Relaxed structures from a DFT study of a free-standing (0001) film of 6 cation layers cut from wurtzite (P63mc) ZnO; 2×2 cell, with 2 × (F⁻ added on the positive face and H⁺ added on the negative face) per 36 Å² cell

They can include metastable forms, forms that only their symmetry keeps from distorting, and reference structures, such as a clean host or a free molecule. Many lattices were held, and may come from another functional. Learned potentials proposed many of the starting structures, and made any amorphous part.

A film (2 F, 2 H, 24 O and 24 Zn atoms), relaxed in r2SCAN+rVV10:
52
Lattice="6.4613 0 0 3.2307 5.5957 0 0 0 29.8" pbc="T T F"
H 3.264 1.875 6.984
H 8.111 4.669 6.98
O 3.246 1.864 7.947
O 6.488 1.869 7.932
O 4.872 4.666 7.924
O 8.092 4.66 7.944
Zn 1.525 0.866 8.531
Zn 6.37 3.668 8.531
Zn 4.964 0.988 8.599
Zn 3.35 3.789 8.601
O 1.624 0.925 10.527
O 4.837 0.916 10.536
O 3.222 3.719 10.537
O 6.469 3.73 10.528
Zn 3.22 1.851 11.184
Zn 6.475 1.865 11.158
Zn 8.065 4.647 11.199
Zn 4.859 4.66 11.177
O 3.234 1.862 13.142
O 6.463 1.86 13.125
O 4.848 4.653 13.147
O 8.08 4.654 13.159
Zn 1.615 0.931 13.774
Zn 4.852 0.934 13.777
Zn 3.236 3.719 13.801
Zn 6.461 3.714 13.795
O 1.618 0.941 15.735
O 4.85 0.942 15.738
O 3.234 3.709 15.768
O 6.464 3.708 15.763
Zn 3.234 1.835 16.425
Zn 6.465 1.836 16.427
Zn 4.85 4.677 16.365
Zn 8.079 4.676 16.364
O 4.848 4.712 18.323
O 8.078 4.712 18.322
O 3.233 1.822 18.397
O 6.464 1.822 18.398
Zn 3.232 3.733 18.866
Zn 6.463 3.733 18.868
Zn 1.618 0.931 19.135
Zn 4.848 0.931 19.134
O 3.232 3.768 20.799
O 6.463 3.768 20.8
O 1.617 0.906 21.146
O 4.848 0.906 21.145
Zn 4.847 4.584 21.48
Zn 8.078 4.584 21.48
Zn 3.233 2.023 21.729
Zn 6.463 2.023 21.729
F 4.848 2.997 22.82
F 8.079 2.997 22.82
